Relaxed structures from a DFT study of S substituting for Si at the coincidence interface of C54 TiSi2(001) with Ti-terminated TiN(111)

They can include metastable forms and reference structures, such as a clean host or a free molecule. Learned potentials proposed many of the starting structures, and made any amorphous part.

A slab (N57SSi83Ti118, net moment 9.8 μB), relaxed in r2SCAN with the first 59 atoms held:
259
Lattice="11.873 4.1324 0 2.3153 12.3972 0 0 0 33.44" pbc="T T F"
N 5.993 2.881 12.629
N 10.833 10.036 12.637
N 9.554 12.662 12.638
N 11.152 15.067 12.637
N 1.489 0.721 12.671
N 3.136 3.07 12.661
N 10.489 5.062 12.72
N 7.623 5.269 12.656
N 4.684 5.479 12.679
N 1.853 5.725 12.714
N 12.097 7.457 12.729
N 9.222 7.666 12.7
N 6.315 7.886 12.724
N 3.45 8.088 12.681
N 7.937 10.29 12.687
N 5.061 10.464 12.736
N 2.166 10.709 12.698
N 12.441 12.46 12.67
N 6.671 12.865 12.661
Ti 6.109 4.567 13.722
Ti 10.93 11.698 13.731
Ti 4.564 2.109 13.843
Ti 7.717 6.919 13.849
Ti 9.324 9.356 13.83
Ti 5.141 12.143 13.834
Ti 1.655 2.391 13.873
Ti 8.968 4.285 13.901
Ti 3.227 4.673 13.916
Ti 4.81 7.104 13.888
Ti 1.941 7.447 13.91
Ti 12.232 9.164 13.885
Ti 3.497 9.743 13.884
Ti 8.077 11.992 13.892
Ti 2.341 12.381 13.874
Ti 12.467 14.15 13.855
Ti 9.672 14.332 13.866
Ti 10.572 6.721 13.986
Ti 6.492 9.552 13.988
Si 6.182 6.657 16.047
Si 10.833 9.557 16.049
Si 13.532 13.508 16.039
Si 8.488 13.602 16.032
Si 1.203 1.204 16.094
Si 3.486 2.709 16.054
Si 8.522 5.519 16.061
Si 8.543 10.79 16.062
Si 3.856 11.013 16.078
Si 10.798 15.091 16.07
Ti 6.071 3.892 16.218
Si 3.765 5.577 16.19
Si 1.316 6.602 16.196
Ti 10.915 12.4 16.217
Ti 1.279 3.96 16.28
Ti 10.782 3.991 16.3
Ti 3.899 8.213 16.301
Ti 8.494 8.15 16.286
Ti 6.212 12.269 16.264
Si 6.184 9.599 16.443
Si 10.831 6.714 16.457
Ti 4.488 2.155 6.504
Ti 1.608 2.373 6.51
Ti 8.991 4.333 6.507
Ti 6.106 4.551 6.503
Ti 3.222 4.767 6.507
Ti 10.603 6.722 6.513
Ti 7.722 6.941 6.51
Ti 4.84 7.161 6.512
Ti 1.958 7.377 6.51
Ti 12.215 9.114 6.511
Ti 9.335 9.328 6.511
Ti 6.455 9.548 6.514
Ti 3.575 9.77 6.515
Ti 10.95 11.723 6.502
Ti 8.069 11.939 6.505
Ti 5.189 12.158 6.512
Ti 2.312 12.38 6.511
Ti 12.569 14.12 6.505
Ti 9.687 14.336 6.499
N 2.988 1.429 7.669
N 7.487 3.607 7.662
N 4.602 3.824 7.662
N 1.723 4.041 7.671
N 11.983 5.781 7.675
N 9.105 5.998 7.674
N 6.219 6.217 7.67
N 3.337 6.436 7.67
N 10.717 8.386 7.674
N 7.835 8.604 7.674
N 4.955 8.823 7.676
N 2.077 9.044 7.672
N 12.332 10.782 7.669
N 9.449 10.995 7.667
N 6.569 11.213 7.671
N 3.691 11.435 7.677
N 11.066 13.393 7.661
N 8.183 13.608 7.662
N 12.685 15.787 7.67
Ti 1.488 0.704 8.904
Ti 5.984 2.88 8.884
Ti 3.102 3.097 8.897
Ti 10.485 5.057 8.91
Ti 7.602 5.276 8.893
Ti 4.717 5.49 8.892
Ti 1.841 5.707 8.904
Ti 12.099 7.447 8.909
Ti 9.216 7.665 8.908
Ti 6.334 7.882 8.91
Ti 3.455 8.1 8.91
Ti 10.832 10.054 8.895
Ti 7.947 10.27 8.903
Ti 5.069 10.488 8.909
Ti 2.19 10.711 8.903
Ti 12.447 12.45 8.89
Ti 9.564 12.664 8.885
Ti 6.682 12.879 8.895
Ti 11.183 15.062 8.893
N 4.486 2.15 10.164
N 1.604 2.374 10.187
N 8.989 4.336 10.173
N 6.1 4.553 10.16
N 3.214 4.766 10.177
N 10.604 6.72 10.19
N 7.723 6.94 10.186
N 4.831 7.161 10.185
N 1.955 7.378 10.178
N 12.216 9.111 10.184
N 9.33 9.321 10.183
N 6.448 9.542 10.194
N 3.571 9.765 10.191
N 10.947 11.72 10.165
N 8.058 11.936 10.171
N 5.184 12.152 10.183
N 12.565 14.125 10.172
N 9.678 14.332 10.156
N 14.18 16.515 10.19
Ti 7.493 3.609 11.425
Ti 4.593 3.827 11.432
Ti 6.208 6.224 11.443
Ti 12.336 10.777 11.444
Ti 9.438 10.984 11.431
Ti 11.062 13.397 11.428
Ti 8.186 13.605 11.437
Ti 2.983 1.427 11.451
Ti 1.724 4.044 11.482
Ti 11.985 5.787 11.489
Ti 9.107 5.997 11.475
Ti 3.337 6.426 11.472
Ti 10.722 8.378 11.472
Ti 7.82 8.6 11.484
Ti 4.952 8.828 11.498
Ti 2.057 9.044 11.457
Ti 6.563 11.204 11.478
Ti 3.681 11.436 11.461
Ti 12.684 15.79 11.474
Ti 4.929 1.937 18.232
Ti 12.068 14.34 18.238
Si 7.365 3.341 18.289
Si 2.593 3.357 18.337
Si 4.878 4.69 18.307
Ti 7.315 6.077 18.316
Si 2.538 8.791 18.34
Ti 9.693 10.208 18.314
Si 2.576 11.588 18.326
Si 12.12 11.6 18.313
Si 9.618 12.942 18.289
Si 4.856 12.961 18.307
Si 9.645 4.725 18.38
Ti 2.561 6.076 18.388
Ti 12.093 6.057 18.426
Si 4.997 7.462 18.403
Si 9.689 7.477 18.428
Si 7.315 8.816 18.425
Si 12.01 8.818 18.4
Ti 4.9 10.231 18.412
Si 7.356 11.56 18.367
Si 4.992 3.317 20.424
Si 7.239 12.957 20.444
Si 12 12.967 20.443
Ti 9.658 14.335 20.436
Si 12.064 15.718 20.445
Si 0.172 0.515 20.514
Ti 2.575 1.944 20.477
Si 2.529 4.683 20.497
Si 7.28 4.664 20.456
Ti 4.932 6.057 20.491
Ti 9.688 6.071 20.52
Si 7.342 7.444 20.508
Si 2.597 7.465 20.505
Si 12.095 7.478 20.515
Si 4.897 8.809 20.51
Si 9.657 8.842 20.516
Ti 2.551 10.199 20.48
Ti 7.304 10.215 20.528
Ti 12.062 10.233 20.506
Si 4.952 11.635 20.514
Si 9.725 11.62 20.468
Si 1.377 2.633 22.633
Si 6.12 2.617 22.554
Ti 3.778 4.015 22.584
Ti 8.524 4.006 22.59
Si 1.417 5.39 22.634
Si 6.18 5.402 22.575
Si 10.935 5.407 22.605
Si 3.716 6.75 22.647
Si 8.483 6.762 22.648
Ti 6.124 8.141 22.616
Ti 10.889 8.15 22.636
Si 3.76 9.523 22.643
Si 8.527 9.52 22.642
Si 6.05 10.884 22.629
Si 10.813 10.898 22.624
Ti 8.46 12.272 22.597
Ti 13.217 12.274 22.596
Si 6.124 13.671 22.614
Si 10.865 13.654 22.607
Si 13.179 15.012 22.572
Ti 3.718 12.279 22.658
Si 3.717 2.634 24.691
Ti 6.161 4.023 24.687
Ti 10.883 3.996 24.702
Si 6.185 6.734 24.71
Si 1.362 6.779 24.734
Si 6.105 9.523 24.744
Si 8.428 10.898 24.745
Si 8.407 13.709 24.711
Si 13.169 13.679 24.71
Si 10.757 15.032 24.738
Si 1.466 1.297 24.808
Ti 1.414 4.025 24.803
Si 3.826 5.322 24.801
Si 8.592 5.37 24.75
Si 10.906 6.723 24.753
Ti 3.736 8.132 24.823
Ti 8.53 8.143 24.827
Si 10.916 9.517 24.766
Si 3.62 10.867 24.783
Ti 6.066 12.245 24.779
Ti 10.79 12.285 24.82
Ti 4.722 2.001 26.842
Ti 2.627 6.163 26.821
Si 5.142 7.206 26.837
Si 2.288 8.924 26.844
Ti 9.684 10.236 26.836
Si 7.285 3.362 26.872
Si 4.986 4.638 26.936
Si 9.78 4.676 26.897
Ti 7.425 6.073 26.857
Ti 12.174 6.095 26.919
Si 9.928 7.411 26.861
Si 7.095 8.849 26.865
Si 12.008 8.93 26.884
Ti 4.786 10.05 26.864
Si 7.37 11.489 26.873
Si 12.183 11.531 26.857
Si 4.678 12.61 26.908
Si 9.351 13.132 26.875
Ti 11.924 14.333 26.865
Si 2.374 11.636 26.964
S 2.594 1.852 28.243

A slab (N57SSi83Ti118, net moment 9.8 μB), relaxed in r2SCAN with the first 59 atoms held:
259
Lattice="11.873 4.1324 0 2.3153 12.3972 0 0 0 33.44" pbc="T T F"
N 5.993 2.881 12.629
N 10.833 10.036 12.637
N 9.554 12.662 12.638
N 11.152 15.067 12.637
N 1.489 0.721 12.671
N 3.136 3.07 12.661
N 10.489 5.062 12.72
N 7.623 5.269 12.656
N 4.684 5.479 12.679
N 1.853 5.725 12.714
N 12.097 7.457 12.729
N 9.222 7.666 12.7
N 6.315 7.886 12.724
N 3.45 8.088 12.681
N 7.937 10.29 12.687
N 5.061 10.464 12.736
N 2.166 10.709 12.698
N 12.441 12.46 12.67
N 6.671 12.865 12.661
Ti 6.109 4.567 13.722
Ti 10.93 11.698 13.731
Ti 4.564 2.109 13.843
Ti 7.717 6.919 13.849
Ti 9.324 9.356 13.83
Ti 5.141 12.143 13.834
Ti 1.655 2.391 13.873
Ti 8.968 4.285 13.901
Ti 3.227 4.673 13.916
Ti 4.81 7.104 13.888
Ti 1.941 7.447 13.91
Ti 12.232 9.164 13.885
Ti 3.497 9.743 13.884
Ti 8.077 11.992 13.892
Ti 2.341 12.381 13.874
Ti 12.467 14.15 13.855
Ti 9.672 14.332 13.866
Ti 10.572 6.721 13.986
Ti 6.492 9.552 13.988
Si 6.182 6.657 16.047
Si 10.833 9.557 16.049
Si 13.532 13.508 16.039
Si 8.488 13.602 16.032
Si 1.203 1.204 16.094
Si 3.486 2.709 16.054
Si 8.522 5.519 16.061
Si 8.543 10.79 16.062
Si 3.856 11.013 16.078
Si 10.798 15.091 16.07
Ti 6.071 3.892 16.218
Si 3.765 5.577 16.19
Si 1.316 6.602 16.196
Ti 10.915 12.4 16.217
Ti 1.279 3.96 16.28
Ti 10.782 3.991 16.3
Ti 3.899 8.213 16.301
Ti 8.494 8.15 16.286
Ti 6.212 12.269 16.264
Si 6.184 9.599 16.443
Si 10.831 6.714 16.457
Ti 4.488 2.155 6.504
Ti 1.608 2.373 6.51
Ti 8.99 4.333 6.506
Ti 6.106 4.551 6.503
Ti 3.222 4.767 6.507
Ti 10.603 6.722 6.513
Ti 7.722 6.941 6.51
Ti 4.84 7.161 6.512
Ti 1.958 7.377 6.51
Ti 12.215 9.114 6.511
Ti 9.335 9.328 6.511
Ti 6.455 9.549 6.514
Ti 3.575 9.77 6.515
Ti 10.95 11.723 6.502
Ti 8.069 11.939 6.505
Ti 5.189 12.158 6.512
Ti 2.312 12.38 6.511
Ti 12.569 14.12 6.505
Ti 9.687 14.336 6.499
N 2.988 1.429 7.669
N 7.487 3.607 7.662
N 4.602 3.824 7.662
N 1.723 4.041 7.671
N 11.983 5.781 7.675
N 9.105 5.998 7.674
N 6.219 6.217 7.67
N 3.337 6.436 7.67
N 10.717 8.386 7.674
N 7.835 8.604 7.674
N 4.955 8.823 7.676
N 2.077 9.044 7.672
N 12.332 10.782 7.669
N 9.449 10.995 7.667
N 6.569 11.213 7.671
N 3.691 11.435 7.677
N 11.066 13.393 7.662
N 8.183 13.608 7.662
N 12.685 15.787 7.67
Ti 1.488 0.704 8.904
Ti 5.984 2.88 8.884
Ti 3.102 3.097 8.897
Ti 10.485 5.057 8.91
Ti 7.602 5.276 8.893
Ti 4.717 5.491 8.892
Ti 1.841 5.707 8.904
Ti 12.099 7.447 8.909
Ti 9.216 7.665 8.908
Ti 6.334 7.882 8.91
Ti 3.455 8.1 8.91
Ti 10.832 10.054 8.895
Ti 7.947 10.27 8.903
Ti 5.069 10.488 8.909
Ti 2.19 10.711 8.903
Ti 12.447 12.45 8.89
Ti 9.564 12.664 8.885
Ti 6.682 12.879 8.895
Ti 11.183 15.062 8.893
N 4.486 2.151 10.164
N 1.604 2.374 10.187
N 8.989 4.336 10.173
N 6.1 4.553 10.16
N 3.214 4.766 10.177
N 10.604 6.72 10.19
N 7.723 6.94 10.186
N 4.831 7.161 10.185
N 1.955 7.378 10.178
N 12.216 9.111 10.184
N 9.33 9.321 10.183
N 6.448 9.542 10.194
N 3.571 9.765 10.191
N 10.947 11.72 10.165
N 8.058 11.936 10.171
N 5.184 12.152 10.183
N 12.565 14.125 10.173
N 9.678 14.332 10.156
N 14.18 16.515 10.19
Ti 7.493 3.609 11.425
Ti 4.593 3.826 11.432
Ti 6.208 6.224 11.443
Ti 12.336 10.777 11.444
Ti 9.438 10.984 11.431
Ti 11.062 13.397 11.428
Ti 8.186 13.605 11.437
Ti 2.983 1.427 11.451
Ti 1.724 4.044 11.482
Ti 11.985 5.787 11.489
Ti 9.107 5.997 11.475
Ti 3.337 6.426 11.472
Ti 10.723 8.378 11.472
Ti 7.82 8.6 11.484
Ti 4.952 8.828 11.498
Ti 2.057 9.044 11.457
Ti 6.563 11.204 11.478
Ti 3.681 11.436 11.461
Ti 12.684 15.79 11.474
Ti 4.929 1.939 18.232
Ti 12.066 14.342 18.24
Si 7.367 3.344 18.287
Si 2.591 3.354 18.337
Si 4.876 4.69 18.303
Ti 7.313 6.077 18.316
Si 2.538 8.797 18.342
Ti 9.694 10.207 18.315
Si 2.576 11.587 18.329
Si 12.12 11.603 18.311
Si 9.618 12.944 18.285
Si 4.856 12.96 18.305
Si 9.642 4.723 18.389
Ti 2.561 6.077 18.392
Ti 12.091 6.054 18.425
Si 4.997 7.464 18.405
Si 9.688 7.471 18.433
Si 7.313 8.812 18.424
Si 12.011 8.812 18.399
Ti 4.9 10.228 18.407
Si 7.354 11.555 18.36
Si 4.989 3.319 20.422
Si 7.246 12.958 20.438
Si 12.002 12.964 20.448
Ti 9.661 14.336 20.431
Si 0.161 0.521 20.514
Ti 2.569 1.942 20.478
Si 2.53 4.678 20.495
Si 7.277 4.664 20.455
Ti 4.928 6.056 20.488
Ti 9.688 6.072 20.54
Si 7.338 7.444 20.514
Si 2.587 7.474 20.506
Si 12.093 7.474 20.517
Si 4.895 8.809 20.511
Si 9.653 8.843 20.518
Ti 2.55 10.203 20.491
Ti 7.308 10.213 20.521
Ti 12.058 10.23 20.494
Si 4.957 11.627 20.499
Si 9.726 11.621 20.459
Si 12.069 15.716 20.457
Si 6.124 2.612 22.54
Si 1.362 2.613 22.64
Ti 3.782 4.007 22.592
Ti 8.522 4.013 22.596
Si 1.405 5.384 22.611
Si 6.177 5.413 22.571
Si 10.935 5.384 22.649
Si 3.714 6.757 22.623
Ti 10.874 8.14 22.63
Ti 6.117 8.155 22.628
Si 8.517 9.52 22.649
Si 6.057 10.887 22.613
Si 10.815 10.893 22.608
Ti 3.723 12.276 22.616
Ti 8.468 12.269 22.587
Ti 13.225 12.285 22.62
Si 6.124 13.653 22.591
Si 10.881 13.676 22.595
Si 13.187 15.026 22.615
Si 8.476 6.779 22.658
Si 3.755 9.537 22.656
Si 3.771 2.611 24.715
Ti 6.148 4.008 24.665
Si 3.816 5.377 24.74
Si 1.339 6.716 24.722
Si 6.112 6.749 24.729
Si 10.899 9.53 24.748
Si 3.654 10.893 24.737
Si 8.434 10.916 24.741
Si 8.494 13.68 24.693
Si 10.781 15.039 24.738
Si 1.412 1.224 24.784
Ti 1.402 4.018 24.783
Ti 10.905 3.997 24.803
Si 8.565 5.376 24.752
Si 10.895 6.748 24.764
Ti 3.699 8.103 24.815
Si 6.021 9.552 24.762
Ti 6.091 12.275 24.756
Ti 10.861 12.269 24.78
Si 13.219 13.681 24.771
Ti 8.475 8.164 24.859
Si 2.766 3.332 26.845
Ti 2.6 6.037 26.835
Ti 7.384 6.17 26.848
Ti 9.621 10.171 26.837
Si 9.528 12.972 26.815
Si 5.033 13.223 26.837
Ti 5.053 2.012 26.863
Si 7.317 3.493 26.866
Si 5.052 4.686 26.878
Si 9.595 4.671 26.87
Ti 12.118 6.021 26.899
Si 5.067 7.349 26.862
Si 9.874 7.349 26.874
Si 11.908 8.863 26.883
Si 7.006 9.015 26.911
Si 2.375 9.052 26.879
Ti 4.734 10.357 26.879
Si 12.264 11.526 26.857
Si 7.407 11.626 26.873
Ti 11.882 14.273 26.864
S 3.74 12.312 28.249

A slab (N57Si84Ti118, net moment 10.8 μB), relaxed in r2SCAN with the first 59 atoms held:
259
Lattice="11.873 4.1324 0 2.3153 12.3972 0 0 0 33.44" pbc="T T F"
N 5.993 2.881 12.629
N 10.833 10.036 12.637
N 9.554 12.662 12.638
N 11.152 15.067 12.637
N 1.489 0.721 12.671
N 3.136 3.07 12.661
N 10.489 5.062 12.72
N 7.623 5.269 12.656
N 4.684 5.479 12.679
N 1.853 5.725 12.714
N 12.097 7.457 12.729
N 9.222 7.666 12.7
N 6.315 7.886 12.724
N 3.45 8.088 12.681
N 7.937 10.29 12.687
N 5.061 10.464 12.736
N 2.166 10.709 12.698
N 12.441 12.46 12.67
N 6.671 12.865 12.661
Ti 6.109 4.567 13.722
Ti 10.93 11.698 13.731
Ti 4.564 2.109 13.843
Ti 7.717 6.919 13.849
Ti 9.324 9.356 13.83
Ti 5.141 12.143 13.834
Ti 1.655 2.391 13.873
Ti 8.968 4.285 13.901
Ti 3.227 4.673 13.916
Ti 4.81 7.104 13.888
Ti 1.941 7.447 13.91
Ti 12.232 9.164 13.885
Ti 3.497 9.743 13.884
Ti 8.077 11.992 13.892
Ti 2.341 12.381 13.874
Ti 12.467 14.15 13.855
Ti 9.672 14.332 13.866
Ti 10.572 6.721 13.986
Ti 6.492 9.552 13.988
Si 6.182 6.657 16.047
Si 10.833 9.557 16.049
Si 13.532 13.508 16.039
Si 8.488 13.602 16.032
Si 1.203 1.204 16.094
Si 3.486 2.709 16.054
Si 8.522 5.519 16.061
Si 8.543 10.79 16.062
Si 3.856 11.013 16.078
Si 10.798 15.091 16.07
Ti 6.071 3.892 16.218
Si 3.765 5.577 16.19
Si 1.316 6.602 16.196
Ti 10.915 12.4 16.217
Ti 1.279 3.96 16.28
Ti 10.782 3.991 16.3
Ti 3.899 8.213 16.301
Ti 8.494 8.15 16.286
Ti 6.212 12.269 16.264
Si 6.184 9.599 16.443
Si 10.831 6.714 16.457
Ti 4.488 2.155 6.504
Ti 1.608 2.373 6.511
Ti 8.991 4.333 6.507
Ti 6.106 4.551 6.503
Ti 3.222 4.767 6.507
Ti 10.603 6.722 6.513
Ti 7.722 6.941 6.51
Ti 4.84 7.161 6.512
Ti 1.958 7.377 6.51
Ti 12.215 9.114 6.511
Ti 9.335 9.328 6.511
Ti 6.455 9.548 6.514
Ti 3.575 9.77 6.515
Ti 10.95 11.723 6.502
Ti 8.069 11.939 6.505
Ti 5.189 12.158 6.512
Ti 2.312 12.38 6.511
Ti 12.569 14.12 6.505
Ti 9.687 14.336 6.499
N 2.988 1.429 7.669
N 7.487 3.607 7.662
N 4.602 3.824 7.663
N 1.723 4.041 7.671
N 11.983 5.781 7.675
N 9.105 5.998 7.674
N 6.219 6.217 7.67
N 3.337 6.436 7.67
N 10.717 8.386 7.674
N 7.835 8.604 7.674
N 4.955 8.823 7.676
N 2.077 9.044 7.673
N 12.332 10.782 7.669
N 9.449 10.995 7.667
N 6.569 11.213 7.671
N 3.691 11.435 7.677
N 11.066 13.393 7.661
N 8.183 13.608 7.662
N 12.685 15.787 7.67
Ti 1.488 0.704 8.904
Ti 5.984 2.88 8.884
Ti 3.102 3.097 8.897
Ti 10.485 5.057 8.91
Ti 7.602 5.276 8.893
Ti 4.717 5.49 8.892
Ti 1.841 5.707 8.904
Ti 12.099 7.447 8.909
Ti 9.216 7.665 8.908
Ti 6.334 7.882 8.91
Ti 3.455 8.1 8.91
Ti 10.832 10.054 8.895
Ti 7.947 10.27 8.903
Ti 5.069 10.488 8.909
Ti 2.19 10.711 8.903
Ti 12.447 12.45 8.89
Ti 9.564 12.664 8.885
Ti 6.682 12.879 8.895
Ti 11.183 15.062 8.893
N 4.486 2.15 10.164
N 1.604 2.374 10.188
N 8.989 4.336 10.173
N 6.1 4.553 10.16
N 3.214 4.766 10.177
N 10.604 6.72 10.19
N 7.723 6.94 10.186
N 4.831 7.16 10.185
N 1.955 7.378 10.178
N 12.216 9.111 10.184
N 9.33 9.321 10.183
N 6.448 9.542 10.194
N 3.571 9.765 10.191
N 10.947 11.72 10.165
N 8.058 11.936 10.171
N 5.184 12.152 10.183
N 12.565 14.125 10.172
N 9.678 14.332 10.156
N 14.18 16.515 10.19
Ti 7.493 3.609 11.425
Ti 4.593 3.827 11.432
Ti 6.208 6.224 11.443
Ti 12.336 10.777 11.444
Ti 9.438 10.984 11.431
Ti 11.062 13.397 11.428
Ti 8.186 13.605 11.437
Ti 2.983 1.427 11.451
Ti 1.724 4.044 11.482
Ti 11.985 5.787 11.489
Ti 9.107 5.997 11.475
Ti 3.337 6.426 11.472
Ti 10.722 8.378 11.472
Ti 7.82 8.6 11.484
Ti 4.952 8.828 11.498
Ti 2.056 9.044 11.457
Ti 6.563 11.204 11.478
Ti 3.681 11.436 11.461
Ti 12.684 15.79 11.474
Ti 4.928 1.938 18.236
Ti 12.066 14.341 18.238
Si 7.364 3.34 18.292
Si 2.59 3.355 18.335
Si 4.876 4.689 18.307
Ti 7.314 6.076 18.319
Si 2.538 8.794 18.339
Ti 9.694 10.209 18.316
Si 2.575 11.584 18.324
Si 12.121 11.604 18.31
Si 9.617 12.945 18.29
Si 4.855 12.959 18.302
Si 9.642 4.723 18.381
Ti 2.561 6.076 18.389
Ti 12.092 6.054 18.422
Si 4.997 7.461 18.405
Si 9.687 7.475 18.428
Si 7.314 8.815 18.425
Si 12.012 8.818 18.392
Ti 4.9 10.228 18.41
Si 7.355 11.557 18.364
Si 4.989 3.32 20.43
Si 7.241 12.956 20.446
Si 12 12.964 20.444
Ti 9.658 14.335 20.444
Si 12.061 15.717 20.448
Si 0.168 0.516 20.503
Ti 2.575 1.94 20.471
Si 2.535 4.679 20.492
Si 7.274 4.662 20.461
Ti 4.931 6.057 20.494
Ti 9.682 6.071 20.522
Si 7.338 7.448 20.513
Si 2.593 7.469 20.502
Si 12.086 7.479 20.502
Si 4.901 8.808 20.515
Si 9.653 8.841 20.514
Ti 2.553 10.199 20.483
Ti 7.306 10.216 20.526
Ti 12.057 10.234 20.491
Si 4.957 11.629 20.507
Si 9.723 11.622 20.468
Si 1.364 2.623 22.595
Si 6.111 2.614 22.558
Ti 3.772 4.006 22.6
Ti 8.52 4.005 22.598
Si 1.414 5.403 22.589
Si 6.176 5.402 22.583
Si 10.928 5.392 22.6
Si 3.719 6.767 22.637
Ti 6.123 8.145 22.632
Ti 10.883 8.15 22.626
Si 3.763 9.524 22.643
Si 8.529 9.524 22.641
Si 6.052 10.89 22.625
Si 10.816 10.892 22.624
Ti 3.708 12.265 22.628
Ti 8.465 12.27 22.596
Ti 13.223 12.278 22.605
Si 6.123 13.654 22.607
Si 10.872 13.653 22.61
Si 13.175 15.007 22.576
Si 8.475 6.763 22.652
Si 1.406 1.293 24.737
Si 3.709 2.619 24.743
Ti 1.4 4.021 24.724
Ti 6.14 4.004 24.698
Ti 10.877 3.994 24.714
Si 1.388 6.741 24.725
Si 6.154 6.724 24.736
Si 10.88 6.721 24.737
Si 8.458 10.892 24.747
Si 8.446 13.688 24.708
Si 13.201 13.676 24.722
Si 10.761 15.026 24.744
Si 3.826 5.378 24.751
Si 8.575 5.385 24.761
Ti 3.746 8.144 24.841
Ti 8.513 8.152 24.828
Si 6.119 9.541 24.757
Si 10.934 9.518 24.764
Si 3.653 10.902 24.772
Ti 6.076 12.269 24.792
Ti 10.845 12.269 24.823
Ti 9.715 10.213 26.839
Si 9.454 13.078 26.846
Ti 4.884 1.929 26.877
Si 2.588 3.382 26.879
Si 7.258 3.388 26.912
Si 5.022 4.623 26.915
Si 9.738 4.62 26.906
Ti 2.65 6.093 26.855
Ti 7.405 6.085 26.883
Ti 12.09 6.079 26.914
Si 5.135 7.32 26.875
Si 9.883 7.423 26.855
Si 12.094 8.808 26.917
Si 7.126 8.917 26.902
Si 2.337 8.954 26.866
Ti 4.851 10.208 26.858
Si 7.425 11.531 26.894
Si 12.242 11.46 26.873
Si 2.459 11.633 26.928
Si 4.741 12.963 26.85
Ti 11.934 14.315 26.858
